Relaxed surfaces of Mg2AgInSe4 (Pmn21)

Miller indices refer to the conventional cell with roughly a = 8.5 Å, b = 7.4 Å, c = 6.9 Å. A slab's termination, or an adsorbate's site, needn't be the most stable one. Unless it was free, the lattice is the bulk crystal's, which may come from another functional.

A (110) slab (4 Ag, 4 In, 8 Mg and 16 Se atoms), relaxed in r2SCAN:
32
Lattice="6.9514 0 0 0 11.2641 0 0 0 24.5781" pbc="T T F"
Se 0.757 2.594 7.1
Se 4.409 11.071 7.535
Ag 3.166 2.05 7.81
Mg 6.721 0.555 8.137
Se 0.893 6.569 8.508
In 0.105 4.158 9.009
Se 4.408 4.068 9.103
Mg 3.269 6.303 9.227
Se 0.94 10.365 9.854
In 3.548 10.476 9.855
Mg 0.049 8.027 10.438
Se 4.428 8.098 10.524
Se 0.968 3.308 11.341
Mg 3.556 3.163 11.363
Ag 0.05 0.819 11.68
Se 4.334 0.762 11.811
Se 0.859 7.235 12.767
Ag 3.526 7.178 12.898
Se 4.443 4.689 13.238
Mg 0.08 4.833 13.215
Se 0.953 11.162 14.054
Mg 3.525 11.234 14.14
In 0.072 8.784 14.723
Se 4.416 8.895 14.724
Mg 6.745 1.693 15.351
Se 0.932 3.928 15.476
In 3.581 3.839 15.569
Se 4.369 1.428 16.07
Mg 3.246 7.441 16.441
Ag 6.642 5.946 16.769
Se 0.933 8.189 17.043
Se 4.232 5.402 17.478

A (100) slab (4 Ag, 4 In, 8 Mg and 16 Se atoms), relaxed in r2SCAN with the first 16 atoms held:
32
Lattice="6.9514 0 0 0 7.2987 0 0 0 29.4395" pbc="T T F"
Se 4.261 1.207 11.49
Ag 6.924 1.194 11.49
Se 0.873 5.975 11.49
In 3.475 6.033 11.49
Mg 3.476 2.422 13.628
Se 4.371 4.837 13.609
Mg 0 4.877 13.641
Se 0.895 2.461 13.66
Se 4.349 1.323 15.78
In 6.951 1.266 15.78
Se 0.785 6.091 15.78
Ag 3.448 6.104 15.78
Mg 3.476 2.422 17.931
Se 0.895 2.461 17.899
Se 4.371 4.837 17.95
Mg 0 4.877 17.918
Se 4.32 1.523 7.055
Se 0.744 6.012 7.143
In 6.628 0.881 7.77
Ag 3.185 6.618 7.765
Mg 3.513 2.407 9.304
Se 0.927 2.48 9.336
Mg 0.013 4.877 9.311
Se 4.371 4.853 9.369
Se 4.312 1.202 20.053
Se 0.842 6.014 20.065
In 3.463 6.032 20.087
Ag 0.116 1.402 20.269
Mg 6.745 4.315 21.671
Mg 3.1 2.656 21.773
Se 4.318 4.848 22.222
Se 0.819 2.282 22.611

A (010) slab (4 Ag, 4 In, 8 Mg and 16 Se atoms), relaxed in r2SCAN:
32
Lattice="6.9514 0 0 0 8.5795 0 0 0 26.6085" pbc="T T F"
Se 4.023 0 6.925
Se 4.338 4.29 7.219
Ag 6.376 0 7.833
In 6.716 4.29 7.969
Mg 3.602 2.026 8.308
Mg 3.602 6.554 8.308
Se 0.942 2.104 8.491
Se 0.942 6.476 8.491
Se 4.451 2.12 10.792
Se 4.451 6.459 10.792
Mg 0.081 2.107 10.949
Mg 0.081 6.473 10.949
In 3.591 0 12.008
Ag 3.515 4.29 12.034
Se 0.982 0 12.063
Se 0.857 4.29 12.101
Se 4.333 0 14.507
Se 4.457 4.29 14.545
Ag 0.039 0 14.575
In 0.116 4.29 14.6
Mg 3.557 2.183 15.659
Mg 3.557 6.396 15.659
Se 0.975 2.17 15.817
Se 0.975 6.41 15.817
Se 4.418 2.186 18.117
Se 4.418 6.393 18.117
Mg 0.127 2.264 18.3
Mg 0.127 6.316 18.3
In 3.24 0 18.639
Ag 2.9 4.29 18.776
Se 0.862 0 19.389
Se 0.548 4.29 19.684

A (120) slab (8 Ag, 8 In, 16 Mg and 32 Se atoms), relaxed in r2SCAN:
64
Lattice="6.9514 0 0 0 18.6468 0 0 0 27.182" pbc="T T F"
Se 4.321 1.459 7.209
Se 0.864 4.015 7.437
Se 4.411 8.783 7.734
In 6.71 1.798 7.939
Mg 3.232 3.514 8.17
Se 0.834 11.527 8.219
Se 4.101 16.085 8.51
Mg 6.709 9.315 8.578
Ag 3.288 10.892 8.776
Mg 3.594 18.418 9.106
Se 0.924 18.611 9.212
Ag 6.417 16.27 9.467
Mg 0.047 5.038 9.705
Se 4.432 5.072 9.69
Se 0.935 7.407 9.804
In 3.538 7.571 9.784
In 0.11 12.399 10.505
Se 4.443 12.404 10.614
Mg 3.601 14.855 10.626
Se 1.004 14.806 10.936
Se 4.414 0.936 11.315
Mg 0.057 0.956 11.472
Se 0.817 3.441 11.603
Ag 3.487 3.421 11.581
Se 4.337 8.418 12.106
Ag 0.057 8.409 12.151
Se 0.975 10.89 12.465
Mg 3.554 10.874 12.464
Se 4.424 15.702 13.003
Mg 0.057 15.679 13.147
Se 0.939 18.111 13.326
In 3.55 18.106 13.291
In 0.074 4.489 13.891
Se 4.415 4.483 13.856
Mg 3.532 6.915 14.035
Se 0.948 6.892 14.179
Mg 0.078 11.72 14.718
Se 4.451 11.704 14.717
Ag 3.533 14.185 15.031
Se 0.861 14.176 15.076
Ag 0.011 0.527 15.602
Se 4.293 0.507 15.579
Mg 3.533 2.991 15.71
Se 0.938 3.012 15.867
Se 4.48 7.788 16.246
Mg 0.126 7.739 16.556
Se 0.967 10.19 16.568
In 3.585 10.195 16.677
In 0.062 15.024 17.398
Se 4.411 15.187 17.378
Se 0.956 17.522 17.492
Mg 3.522 17.557 17.477
Ag 2.942 6.324 17.715
Se 4.399 3.984 17.97
Mg 0.118 4.176 18.076
Ag 6.763 11.702 18.406
Mg 3.234 13.279 18.604
Se 0.625 6.51 18.672
Mg 6.708 0.433 19.012
Se 4.309 11.068 18.963
In 3.234 2.15 19.243
Se 0.936 13.811 19.448
Se 4.34 18.579 19.745
Se 0.846 2.489 19.973
